Relaxed structures from a DFT study of an adatom of In on free-standing monolayer InSe

They can include metastable forms and reference structures, such as a clean host or a free molecule. Learned potentials proposed many of the starting structures, and made any amorphous part.

A slab (In73Se72, charge -1), relaxed in HSE06:
145
Lattice="24.2335 0 0 -12.1167 20.9868 0 0 0 21" pbc="T T F"
Se 16.062 2.272 6.617
Se 18.169 5.945 6.647
Se 4.011 2.327 6.844
Se 8.058 2.331 6.821
Se 12.089 2.329 6.791
Se 6.019 5.817 6.843
Se 10.065 5.824 6.792
Se 14.118 5.833 6.757
Se -4.041 9.344 6.817
Se 4.009 9.303 6.847
Se 8.045 9.317 6.814
Se 12.09 9.334 6.774
Se 16.133 9.387 6.753
Se -2.014 12.827 6.827
Se 2.011 12.804 6.847
Se 6.039 12.81 6.836
Se 10.075 12.827 6.811
Se -6.058 12.854 6.797
Se 14.12 12.857 6.778
Se -8.082 16.34 6.816
Se -4.03 16.331 6.817
Se 0.012 16.32 6.833
Se 4.049 16.32 6.848
Se 8.061 16.316 6.835
Se 12.103 16.345 6.813
Se -10.093 19.817 6.804
Se -6.061 19.827 6.828
Se -2.019 19.818 6.81
Se 2.028 19.804 6.816
Se 20.108 2.345 6.886
Se -0.058 2.351 6.931
Se -2.071 5.767 6.914
Se 1.977 5.804 6.872
Se -0.023 9.288 6.865
Se 6.126 19.848 6.957
Se 10.01 19.868 6.974
In 16.15 0.054 8.048
In 14.167 3.475 7.992
In 17.963 3.606 7.983
In 12.107 6.99 8.018
In 16.166 7.02 7.966
In 10.078 10.484 8.048
In 14.113 10.513 8.018
In 18.161 10.508 8.037
In 12.102 14.002 8.047
In 16.146 13.999 8.048
In 8.084 0 8.071
In 12.127 0.003 8.052
In 1.994 3.476 8.148
In 6.037 3.48 8.089
In 10.092 3.495 8.058
In -0.062 6.946 8.13
In 3.994 6.971 8.108
In 8.056 6.981 8.067
In 20.132 6.991 8.078
In -2.037 10.491 8.089
In 1.99 10.468 8.105
In 6.031 10.474 8.085
In -4.037 13.996 8.068
In -0.003 13.991 8.09
In 4.027 13.984 8.094
In 8.061 13.985 8.081
In -10.106 17.501 8.073
In -6.054 17.492 8.069
In -2.01 17.494 8.073
In 2.028 17.495 8.092
In 6.062 17.489 8.122
In 10.077 17.486 8.089
In -12.105 20.978 8.086
In -8.091 20.982 8.087
In 20.159 0.147 8.307
In 22.108 3.443 8.286
In 14.286 3.492 10.796
In 18.424 3.679 10.765
In 12.112 6.983 10.814
In 16.135 7.046 10.766
In 10.083 10.47 10.846
In 14.115 10.507 10.814
In 18.146 10.528 10.836
In 12.125 13.958 10.844
In 16.15 13.996 10.847
In 8.111 0.002 10.869
In 12.16 0.018 10.85
In 16.224 0.072 10.853
In 2.028 3.447 10.949
In 6.077 3.477 10.888
In 10.15 3.495 10.855
In -0.093 6.901 10.927
In 3.992 6.962 10.908
In 8.065 6.976 10.865
In 20.112 7.063 10.893
In -2.032 10.503 10.886
In 1.98 10.456 10.903
In 6.032 10.465 10.882
In -4.032 14 10.867
In 0.004 14.002 10.888
In 4.024 13.975 10.893
In 8.064 13.962 10.881
In 10.136 17.354 10.876
In -10.087 17.483 10.876
In -6.038 17.488 10.867
In -1.996 17.503 10.873
In 2.05 17.515 10.89
In 6.072 17.465 10.914
In -12.054 20.974 10.861
In -8.058 20.974 10.891
In 21.319 3.525 11.008
In 20.262 0.057 11.156
Se -0.085 2.335 11.998
Se 16.356 2.419 12.038
Se 14.145 5.835 12.03
Se 8.127 2.332 12.12
Se 12.208 2.359 12.067
Se 6.05 5.815 12.132
Se 10.104 5.83 12.101
Se 18.067 5.968 12.13
Se -0.042 9.287 12.141
Se 4.018 9.305 12.149
Se 8.07 9.31 12.117
Se 12.113 9.315 12.077
Se -4.081 9.407 12.13
Se 16.117 9.369 12.068
Se -2.018 12.844 12.135
Se 2.004 12.804 12.143
Se 6.046 12.797 12.137
Se 10.102 12.798 12.105
Se 14.138 12.816 12.101
Se -6.067 12.852 12.107
Se -8.06 16.318 12.113
Se -4.018 16.332 12.122
Se 0.02 16.342 12.133
Se 12.167 16.252 12.142
Se 10.221 19.665 12.122
Se -6.021 19.814 12.124
Se -1.979 19.837 12.118
Se 2.07 19.865 12.105
Se 4.089 2.302 12.171
Se -2.162 5.838 12.175
Se 1.983 5.8 12.177
Se 4.036 16.3 12.154
Se 8.089 16.273 12.164
Se -10.056 19.792 12.158
Se 6.031 19.78 12.167
Se 20.673 1.862 12.991
In 22.994 0.931 14.383

A slab (In73Se72, charge -2, net moment 1 μB), relaxed in r2SCAN+rVV10:
145
Lattice="24.0428 0 0 -12.0214 20.8217 0 0 0 21" pbc="T T F"
Se -2.002 5.806 6.737
Se 7.947 16.177 6.664
Se 12.099 16.174 6.65
Se 0.011 2.281 6.782
Se 4.009 2.29 6.798
Se 8.019 2.306 6.8
Se 12.03 2.305 6.806
Se 16.038 2.289 6.812
Se 20.028 2.268 6.808
Se 2.008 5.787 6.758
Se 6.012 5.771 6.791
Se 10.023 5.773 6.789
Se 14.033 5.769 6.797
Se 18.035 5.782 6.768
Se 8.018 9.248 6.773
Se 12.027 9.247 6.774
Se 16.032 9.249 6.783
Se -4.005 9.257 6.781
Se 0.004 9.258 6.778
Se 4.012 9.251 6.778
Se -6.001 12.725 6.783
Se -1.999 12.733 6.792
Se 2.004 12.727 6.785
Se 6.01 12.716 6.782
Se 10.022 12.734 6.772
Se 14.033 12.715 6.781
Se -8.012 16.204 6.812
Se -4.004 16.203 6.807
Se 0.01 16.204 6.811
Se 4.019 16.207 6.821
Se -6.024 19.667 6.826
Se -1.994 19.664 6.812
Se 2.036 19.668 6.838
Se -10.073 19.671 6.862
Se 6.092 19.677 6.895
Se 10.032 19.669 6.886
In -1.997 3.459 7.984
In 1.975 3.457 8.04
In -3.998 6.926 8.043
In -0.002 6.925 8.038
In 10.022 10.43 8.038
In 8.017 13.944 8.03
In 12.027 13.946 8.027
In 10.03 17.241 8.038
In 5.996 3.451 8.069
In 10.023 3.461 8.072
In 14.049 3.451 8.078
In 18.066 3.457 8.06
In 3.996 6.933 8.051
In 8.015 6.94 8.054
In 12.029 6.94 8.057
In 16.048 6.933 8.058
In -6.008 10.411 8.055
In -2 10.41 8.053
In 2.01 10.41 8.053
In 6.017 10.415 8.053
In 14.026 10.416 8.055
In -8.016 13.886 8.057
In -4.008 13.884 8.068
In 0.01 13.884 8.07
In 4.019 13.886 8.062
In -6.023 17.349 8.09
In -1.998 17.35 8.085
In 2.027 17.348 8.099
In 6.072 17.344 8.107
In 13.976 17.347 8.087
In -8.07 20.8 8.099
In -4.013 20.813 8.082
In 0.02 20.813 8.088
In 4.077 20.802 8.118
In 8.106 20.809 8.337
In 11.973 20.819 8.32
In 22.042 3.414 10.755
In 1.989 3.469 10.822
In 18.049 3.478 10.843
In -3.992 6.914 10.831
In -0.01 6.911 10.826
In 3.999 6.939 10.835
In 8.015 6.945 10.838
In 12.027 6.946 10.841
In 16.04 6.945 10.842
In -6.007 10.403 10.839
In -2.001 10.405 10.836
In 2.005 10.4 10.837
In 6.022 10.429 10.836
In 10.022 10.436 10.82
In 14.016 10.437 10.838
In 4.016 13.87 10.846
In 16.024 13.874 10.841
In 8.042 13.982 10.822
In 11.993 13.996 10.818
In 10.004 17.775 10.791
In 5.996 3.455 10.852
In 10.021 3.463 10.855
In 14.047 3.456 10.862
In -4.011 13.88 10.853
In 0.009 13.878 10.855
In -2.001 17.347 10.869
In 2.029 17.348 10.882
In 6.062 17.328 10.908
In 13.976 17.338 10.889
In -6.031 17.35 10.873
In -8.083 20.808 10.883
In -4.015 20.811 10.865
In 0.017 20.811 10.871
In 4.083 20.809 10.901
In 8.324 20.305 11.182
In 11.722 20.323 11.176
Se 0.007 2.249 12.004
Se 20.036 2.25 12.004
Se 3.994 2.325 12.13
Se 8.015 2.315 12.13
Se 12.025 2.315 12.134
Se 16.046 2.327 12.147
Se -2 5.739 12.09
Se 2.005 5.793 12.113
Se 6.012 5.786 12.108
Se 10.021 5.787 12.115
Se 14.029 5.789 12.115
Se 18.036 5.804 12.124
Se -4 9.24 12.103
Se -0.001 9.236 12.1
Se 4.018 9.256 12.107
Se 8.026 9.259 12.104
Se 12.016 9.26 12.107
Se 16.021 9.265 12.11
Se -6.008 12.709 12.12
Se -2.002 12.716 12.118
Se 2.004 12.704 12.121
Se 6.04 12.735 12.095
Se 10.022 12.741 12.072
Se 13.996 12.747 12.091
Se -8.014 16.162 12.131
Se -4.008 16.187 12.135
Se 0.002 16.186 12.138
Se 4.005 16.155 12.143
Se 8.097 16.231 12.13
Se 11.934 16.255 12.117
Se -6.015 19.669 12.135
Se -2.001 19.662 12.14
Se 2.014 19.667 12.145
Se -9.953 19.597 12.247
Se 5.956 19.593 12.258
Se 10.015 20.416 13.295
In 22.03 2.147 14.35

A slab (In73Se72, charge -2, net moment 1 μB), relaxed in r2SCAN+rVV10:
145
Lattice="24.0428 0 0 -12.0214 20.8217 0 0 0 21" pbc="T T F"
Se 1.994 5.886 6.639
Se 4.1 2.256 6.686
Se 8.074 2.298 6.799
Se 12.055 2.309 6.824
Se 6.017 5.787 6.803
Se 10.033 5.796 6.819
Se 4.019 9.272 6.831
Se 8.023 9.274 6.834
Se 2.002 12.72 6.849
Se -1.982 19.648 6.843
Se 6.004 19.661 6.835
Se 16.061 2.311 6.856
Se 0.078 2.373 6.936
Se 14.036 5.796 6.855
Se 18.035 5.798 6.872
Se -4.013 9.24 6.888
Se -0.02 9.248 6.858
Se 12.026 9.279 6.857
Se 16.025 9.271 6.878
Se -6.023 12.736 6.887
Se -2.011 12.71 6.876
Se 6.021 12.733 6.864
Se 10.026 12.756 6.882
Se 14.02 12.753 6.885
Se -8.034 16.226 6.903
Se -4.009 16.185 6.871
Se 0.002 16.18 6.861
Se 4.015 16.19 6.869
Se 8.024 16.213 6.878
Se 12.025 16.232 6.899
Se -10.046 19.731 6.94
Se -6 19.655 6.865
Se 2.021 19.659 6.862
Se 10.063 19.701 6.937
Se 20.138 2.368 7.017
Se -2.011 5.702 7.006
In 6.02 3.438 8.031
In 8.032 0.001 8.106
In 12.032 0.002 8.117
In 16.047 -0.001 8.139
In 4.026 0.052 8.139
In 10.045 3.475 8.087
In 14.045 3.471 8.112
In 18.048 3.487 8.146
In 2.22 3.612 8.059
In 0.06 6.91 8.108
In 3.961 6.914 8.05
In 8.009 6.943 8.085
In 12.02 6.954 8.116
In 16.032 6.952 8.146
In 2.002 10.395 8.113
In 6.011 10.408 8.124
In 10.014 10.428 8.131
In 14.021 10.435 8.148
In 0.002 13.866 8.138
In 4.005 13.869 8.134
In -2 17.344 8.135
In 2.005 17.342 8.134
In 6.016 17.363 8.145
In 8.005 20.809 8.128
In 20.033 6.933 8.185
In -6.009 10.418 8.157
In -2.003 10.395 8.157
In -8.021 13.91 8.166
In -4.006 13.878 8.155
In 8.011 13.902 8.152
In 12.023 13.923 8.167
In -10.029 17.421 8.182
In -6.004 17.361 8.155
In 10.017 17.381 8.183
In 0.004 0.095 8.329
In -1.838 3.418 8.375
In 1.981 3.139 10.82
In 6.037 3.45 10.819
In 3.91 6.794 10.844
In 4.094 0.022 10.945
In 8.053 0.002 10.895
In 10.031 3.477 10.872
In 13.992 3.475 10.899
In 17.893 3.513 10.921
In 0.028 6.842 10.903
In 7.999 6.941 10.87
In 12.003 6.956 10.903
In 16.009 6.961 10.936
In -6.019 10.427 10.946
In -1.997 10.366 10.944
In 1.998 10.362 10.9
In 5.979 10.357 10.91
In 10.003 10.424 10.92
In 14.01 10.44 10.936
In 0.002 13.849 10.927
In 3.996 13.848 10.922
In -3.999 13.866 10.943
In 7.991 13.875 10.94
In -5.998 17.35 10.94
In -1.999 17.337 10.924
In 1.998 17.332 10.921
In 5.998 17.344 10.939
In 0.01 20.819 10.905
In 4.012 20.81 10.933
In 7.979 20.774 10.892
In 20.003 6.936 10.965
In -8.029 13.925 10.954
In 12.016 13.93 10.956
In 9.989 17.367 10.972
In -10.055 17.469 10.967
In 0.404 0.698 11.058
In -1.952 3.388 11.212
Se 10.107 19.758 12.035
Se 8.051 2.323 12.143
Se 1.963 5.544 12.114
Se 5.997 5.762 12.102
Se 3.98 9.143 12.136
Se 4.143 2.327 12.201
Se 12.008 2.313 12.179
Se 15.95 2.303 12.216
Se 19.854 2.288 12.174
Se -2.026 5.83 12.241
Se 10.001 5.786 12.159
Se 13.996 5.788 12.184
Se 17.985 5.795 12.245
Se 0.015 9.182 12.178
Se 8.007 9.239 12.18
Se -4.027 9.262 12.229
Se 12.007 9.263 12.194
Se 16.008 9.273 12.213
Se -6.023 12.744 12.218
Se -1.996 12.692 12.21
Se 2.001 12.676 12.193
Se 5.991 12.677 12.193
Se 10.01 12.734 12.206
Se 14.014 12.747 12.223
Se -8.035 16.246 12.211
Se -3.993 16.179 12.212
Se 0.001 16.168 12.198
Se 3.994 16.165 12.197
Se 7.983 16.179 12.233
Se 12.014 16.237 12.244
Se 5.991 19.646 12.236
Se -5.93 19.654 12.207
Se -1.978 19.656 12.186
Se 2 19.65 12.189
Se -9.959 19.769 12.245
Se -0.603 2.155 13.083
In 21.418 0.633 14.361

A slab (In73Se72, net moment 1 μB), relaxed in HSE06:
145
Lattice="24.2335 0 0 -12.1167 20.9868 0 0 0 21" pbc="T T F"
Se 0.019 2.341 6.81
Se 20.178 2.341 6.807
Se -2.018 5.866 6.826
Se -10.063 19.801 6.826
Se 6.028 19.801 6.826
Se 10.099 19.8 6.809
Se 4.054 2.331 6.873
Se 8.083 2.331 6.883
Se 12.114 2.331 6.882
Se 16.143 2.332 6.871
Se 2.029 5.839 6.872
Se 6.064 5.83 6.884
Se 10.098 5.829 6.886
Se 14.132 5.831 6.882
Se 18.169 5.84 6.871
Se -4.04 9.338 6.87
Se 0.004 9.338 6.871
Se 4.043 9.329 6.882
Se 8.08 9.325 6.886
Se 12.117 9.326 6.885
Se 16.155 9.329 6.88
Se -6.056 12.825 6.878
Se -2.018 12.828 6.875
Se 2.02 12.824 6.879
Se 6.059 12.82 6.881
Se 10.099 12.819 6.882
Se 14.139 12.821 6.88
Se -8.067 16.314 6.871
Se -4.034 16.32 6.876
Se -0.002 16.32 6.876
Se 4.031 16.313 6.871
Se 8.074 16.309 6.87
Se 12.125 16.31 6.871
Se -6.045 19.816 6.873
Se -2.018 19.819 6.88
Se 2.009 19.816 6.872
In -2.019 3.515 8.007
In -12.098 20.975 8.007
In 8.063 20.977 8.006
In 8.085 -0.001 8.134
In 12.113 -0.001 8.134
In 2.027 3.5 8.092
In 6.071 3.501 8.135
In 10.098 3.499 8.139
In 14.126 3.502 8.134
In 18.171 3.5 8.089
In -4.039 7.008 8.109
In 0.003 7.007 8.11
In 4.051 7.002 8.135
In 8.083 6.996 8.141
In 12.114 6.997 8.14
In 16.146 7.002 8.133
In -6.06 10.497 8.132
In -2.018 10.5 8.126
In 2.024 10.497 8.133
In 6.062 10.491 8.138
In 10.099 10.488 8.14
In 14.136 10.491 8.137
In -8.074 13.985 8.132
In -4.036 13.991 8.132
In 0 13.991 8.132
In 4.038 13.985 8.133
In 8.078 13.977 8.133
In 12.12 13.977 8.133
In -10.085 17.48 8.109
In -6.05 17.484 8.127
In -2.018 17.487 8.133
In 2.014 17.484 8.127
In 6.05 17.479 8.109
In 10.099 17.48 8.09
In -8.065 20.98 8.111
In 4.028 20.981 8.109
In -2.018 3.552 10.799
In -12.065 20.956 10.8
In 8.031 20.958 10.798
In 8.084 -0.001 10.936
In 12.114 -0.001 10.935
In 2.089 3.536 10.903
In 6.079 3.503 10.938
In 10.099 3.499 10.942
In 14.118 3.503 10.936
In 18.107 3.536 10.901
In -4.043 7.007 10.911
In 0.008 7.007 10.912
In 4.055 7.008 10.937
In 8.083 6.997 10.943
In 12.113 6.997 10.942
In 16.142 7.008 10.936
In -6.059 10.496 10.933
In -2.018 10.498 10.928
In 2.023 10.496 10.935
In 6.062 10.491 10.941
In 10.099 10.487 10.942
In 14.136 10.491 10.94
In -8.074 13.986 10.934
In -4.036 13.99 10.933
In 0.001 13.99 10.934
In 4.038 13.986 10.934
In 8.075 13.97 10.936
In 12.123 13.971 10.936
In 10.099 17.409 10.901
In -10.087 17.476 10.912
In -6.052 17.485 10.929
In -2.018 17.486 10.934
In 2.016 17.485 10.929
In 6.052 17.476 10.912
In -8.062 20.984 10.914
In 4.027 20.984 10.912
Se -0.028 2.313 12.081
Se 20.223 2.315 12.079
Se 10.099 19.853 12.08
Se 4.043 2.325 12.183
Se 8.082 2.327 12.198
Se 12.117 2.327 12.197
Se 16.154 2.326 12.181
Se -2.018 5.81 12.151
Se 2.018 5.834 12.182
Se 6.06 5.829 12.197
Se 10.099 5.828 12.199
Se 14.137 5.829 12.195
Se 18.179 5.834 12.18
Se -4.035 9.321 12.181
Se -0.001 9.322 12.182
Se 4.039 9.33 12.196
Se 8.079 9.327 12.198
Se 12.119 9.327 12.198
Se 16.159 9.33 12.195
Se -6.055 12.825 12.19
Se -2.018 12.823 12.188
Se 2.02 12.825 12.191
Se 6.056 12.824 12.196
Se 10.099 12.824 12.195
Se 14.142 12.824 12.195
Se -8.079 16.325 12.182
Se -4.038 16.322 12.189
Se 0.003 16.322 12.189
Se 4.044 16.326 12.182
Se 8.074 16.321 12.181
Se 12.124 16.322 12.181
Se -10.11 19.828 12.154
Se -6.062 19.82 12.183
Se -2.017 19.818 12.192
Se 2.027 19.82 12.182
Se 6.076 19.829 12.151
In 22.213 1.165 14.193

A slab (In73Se72, charge -1), relaxed in HSE06:
145
Lattice="24.2335 0 0 -12.1167 20.9868 0 0 0 21" pbc="T T F"
Se 0 2.39 6.793
Se -10.047 19.792 6.793
Se 10.047 19.791 6.792
Se 4.058 2.343 6.861
Se 8.087 2.332 6.896
Se 12.117 2.33 6.902
Se 16.147 2.332 6.896
Se 20.176 2.343 6.862
Se 6.064 5.837 6.896
Se 10.1 5.83 6.902
Se 14.134 5.83 6.902
Se 18.17 5.837 6.896
Se -2.025 5.852 6.882
Se 2.026 5.852 6.882
Se -4.039 9.333 6.9
Se 0 9.338 6.895
Se 4.04 9.333 6.9
Se 8.077 9.328 6.902
Se 12.117 9.325 6.902
Se 16.157 9.328 6.902
Se -6.053 12.821 6.901
Se -2.017 12.826 6.901
Se 2.018 12.826 6.901
Se 6.054 12.821 6.901
Se 10.094 12.817 6.896
Se 14.141 12.817 6.897
Se -8.061 16.307 6.883
Se -4.029 16.317 6.896
Se 0 16.321 6.902
Se 4.029 16.317 6.895
Se 8.061 16.306 6.882
Se 12.117 16.301 6.862
Se -6.036 19.814 6.883
Se -2.014 19.818 6.901
Se 2.014 19.818 6.901
Se 6.036 19.814 6.882
In 0 0 7.873
In 4.052 0.004 8.088
In 20.182 0.003 8.088
In 2.029 3.507 8.088
In 6.073 3.506 8.139
In 18.161 3.506 8.14
In 22.205 3.507 8.088
In 0 7.008 8.138
In 20.187 7.005 8.15
In 8.074 13.979 8.15
In 12.117 13.975 8.14
In -6.047 17.482 8.139
In 6.047 17.482 8.138
In 10.094 17.476 8.088
In 14.14 17.476 8.089
In 8.09 0.002 8.151
In 12.117 0.001 8.158
In 16.144 0.002 8.15
In 10.103 3.501 8.155
In 14.131 3.501 8.155
In 4.047 7.005 8.15
In 8.084 6.999 8.155
In 12.117 6.995 8.158
In 16.15 6.999 8.155
In -6.059 10.493 8.158
In -2.02 10.497 8.155
In 2.02 10.497 8.155
In 6.059 10.493 8.158
In 10.098 10.487 8.155
In 14.137 10.486 8.155
In -8.073 13.979 8.151
In -4.035 13.989 8.155
In 0 13.991 8.157
In 4.036 13.989 8.155
In -2.016 17.487 8.156
In 2.016 17.487 8.155
In -0.001 0 10.65
In 4.089 0.035 10.9
In 20.146 0.035 10.899
In 2.075 3.522 10.899
In 6.089 3.515 10.946
In 18.145 3.515 10.947
In 22.159 3.522 10.899
In 0 7.001 10.941
In 12.117 13.956 10.947
In 10.104 17.429 10.899
In 14.13 17.428 10.9
In -6.053 17.486 10.942
In 6.054 17.486 10.941
In 8.09 0.002 10.956
In 12.117 0 10.963
In 16.144 0.002 10.955
In 10.105 3.501 10.96
In 14.129 3.501 10.96
In 4.047 7.004 10.955
In 8.085 7 10.96
In 12.117 6.995 10.962
In 16.149 7 10.959
In 20.187 7.004 10.955
In -6.058 10.493 10.963
In -2.019 10.495 10.959
In 2.019 10.495 10.959
In 6.059 10.493 10.962
In 10.097 10.485 10.96
In 14.137 10.485 10.96
In -4.037 13.99 10.959
In 0 13.991 10.961
In 4.037 13.99 10.959
In 8.074 13.98 10.955
In 16.16 13.98 10.956
In -2.018 17.487 10.96
In 2.018 17.487 10.959
Se 0.001 2.264 12.07
Se -10.155 19.854 12.069
Se 10.156 19.854 12.07
Se 4.049 2.337 12.188
Se 8.082 2.332 12.212
Se 12.117 2.331 12.218
Se 16.152 2.332 12.212
Se 20.185 2.337 12.189
Se -2.016 5.816 12.193
Se 2.016 5.816 12.194
Se 6.061 5.833 12.212
Se 10.098 5.83 12.217
Se 14.136 5.83 12.217
Se 18.173 5.833 12.212
Se -4.036 9.327 12.216
Se 0 9.32 12.21
Se 4.037 9.327 12.216
Se 8.077 9.328 12.218
Se 12.117 9.326 12.217
Se 16.156 9.327 12.218
Se -6.057 12.827 12.216
Se -2.019 12.825 12.216
Se 2.02 12.825 12.215
Se 6.058 12.827 12.216
Se 10.095 12.821 12.212
Se 14.138 12.821 12.212
Se -8.087 16.332 12.194
Se -4.045 16.326 12.21
Se 0 16.323 12.216
Se 4.045 16.326 12.21
Se 8.088 16.332 12.193
Se 12.117 16.312 12.189
Se -6.071 19.824 12.194
Se -2.02 19.819 12.216
Se 2.021 19.819 12.216
Se 6.072 19.824 12.193
In -12.112 20.985 14.208

A slab (In73Se72, charge -1), relaxed in HSE06:
145
Lattice="24.2335 0 0 -12.1167 20.9868 0 0 0 21" pbc="T T F"
Se -5.97 19.76 6.618
Se 4.039 2.447 6.65
Se 8.09 2.334 6.758
Se 12.142 2.326 6.793
Se 16.189 2.319 6.844
Se 2.016 5.845 6.82
Se 10.117 5.836 6.773
Se 14.163 5.819 6.814
Se 18.199 5.805 6.848
Se 6.074 5.889 6.754
Se -4.036 9.307 6.848
Se -0.012 9.329 6.828
Se 12.133 9.328 6.808
Se 16.169 9.312 6.835
Se 4.032 9.356 6.797
Se 8.088 9.359 6.777
Se -6.075 12.823 6.849
Se -2.038 12.823 6.835
Se 2.004 12.833 6.818
Se 6.056 12.842 6.815
Se 10.105 12.847 6.811
Se 14.147 12.819 6.833
Se -4.054 16.307 6.819
Se -0.007 16.321 6.811
Se 4.035 16.329 6.829
Se 8.067 16.32 6.803
Se -1.999 19.817 6.793
Se 2.032 19.82 6.822
Se 6.08 19.816 6.845
Se 0.046 2.268 6.918
Se 20.231 2.305 6.875
Se -2.003 5.789 6.868
Se -10.015 19.836 6.892
Se 10.149 19.841 6.933
Se -8.153 16.352 6.96
Se 12.199 16.372 6.973
In 4.248 0.108 7.988
In 6.043 3.523 7.968
In 10.1 3.492 8.018
In 4.048 7.011 8.038
In 8.095 7.016 8.017
In 12.129 6.986 8.047
In 6.062 10.501 8.047
In 10.106 10.505 8.044
In -4.077 20.964 7.994
In -1.962 3.447 8.132
In 2.076 3.493 8.082
In 14.151 3.484 8.067
In 18.214 3.473 8.109
In -4.016 6.97 8.106
In 0.012 6.994 8.09
In 16.176 6.977 8.084
In -6.053 10.487 8.094
In -2.023 10.493 8.091
In 2.011 10.499 8.068
In 14.147 10.488 8.079
In -4.054 13.997 8.094
In -0.016 13.997 8.075
In 4.028 13.994 8.069
In 8.08 14.003 8.071
In 12.131 13.989 8.086
In 16.146 13.992 8.122
In -6.059 17.544 8.051
In -2.036 17.492 8.055
In 2.006 17.489 8.072
In 6.065 17.485 8.087
In 10.08 17.48 8.084
In -0.001 20.984 8.06
In 4.054 20.969 8.09
In 8.097 20.964 8.151
In -10.069 17.637 8.311
In -12.019 20.931 8.291
In 3.781 0.181 10.769
In 6.073 3.549 10.767
In 10.096 3.485 10.815
In 4.062 7.029 10.838
In 8.093 7.01 10.813
In 12.125 6.972 10.845
In 6.058 10.499 10.846
In 10.083 10.46 10.841
In -4.196 20.98 10.799
In -1.932 3.403 10.929
In 14.143 3.478 10.866
In 18.215 3.465 10.909
In 2.095 3.564 10.897
In -4.007 6.958 10.904
In 0.006 7.004 10.887
In 16.176 6.967 10.882
In -6.05 10.477 10.893
In -2.03 10.505 10.889
In 2.006 10.502 10.868
In 14.144 10.464 10.878
In 12.071 13.855 10.872
In -4.076 14.018 10.892
In -0.03 14.005 10.874
In 4.013 13.99 10.867
In 8.061 13.985 10.874
In 16.135 13.969 10.914
In -2.069 17.507 10.853
In 1.98 17.491 10.87
In 6.032 17.476 10.892
In 10.028 17.475 10.859
In -6.134 17.563 10.856
In -0.059 20.984 10.857
In 4.014 20.967 10.889
In 0.882 0.026 11.015
In 8.062 20.936 10.952
In 14.061 17.549 11.159
Se 8.063 2.338 12.031
Se 10.176 19.822 11.998
Se -6.266 19.908 12.043
Se 12.104 2.333 12.102
Se 16.157 2.318 12.134
Se 4.142 2.472 12.133
Se -1.985 5.789 12.142
Se 10.095 5.818 12.076
Se 14.138 5.813 12.117
Se 18.189 5.808 12.15
Se 2.055 5.909 12.132
Se 6.092 5.873 12.069
Se -4.03 9.306 12.143
Se -0.008 9.346 12.136
Se 8.07 9.319 12.1
Se 12.106 9.3 12.103
Se 16.161 9.299 12.136
Se 4.042 9.355 12.107
Se -2.046 12.844 12.134
Se 1.992 12.834 12.122
Se 6.034 12.82 12.113
Se 10.041 12.754 12.139
Se 11.986 16.165 12.121
Se -0.047 16.339 12.119
Se 3.995 16.316 12.125
Se -4.097 16.368 12.107
Se -2.118 19.849 12.069
Se 1.964 19.821 12.122
Se 0.135 2.341 12.181
Se 20.224 2.303 12.179
Se -6.063 12.802 12.154
Se 14.118 12.776 12.161
Se -8.058 16.283 12.169
Se 8.03 16.294 12.158
Se 6.001 19.79 12.173
Se -10.595 19.347 12.999
In 11.314 18.411 14.382
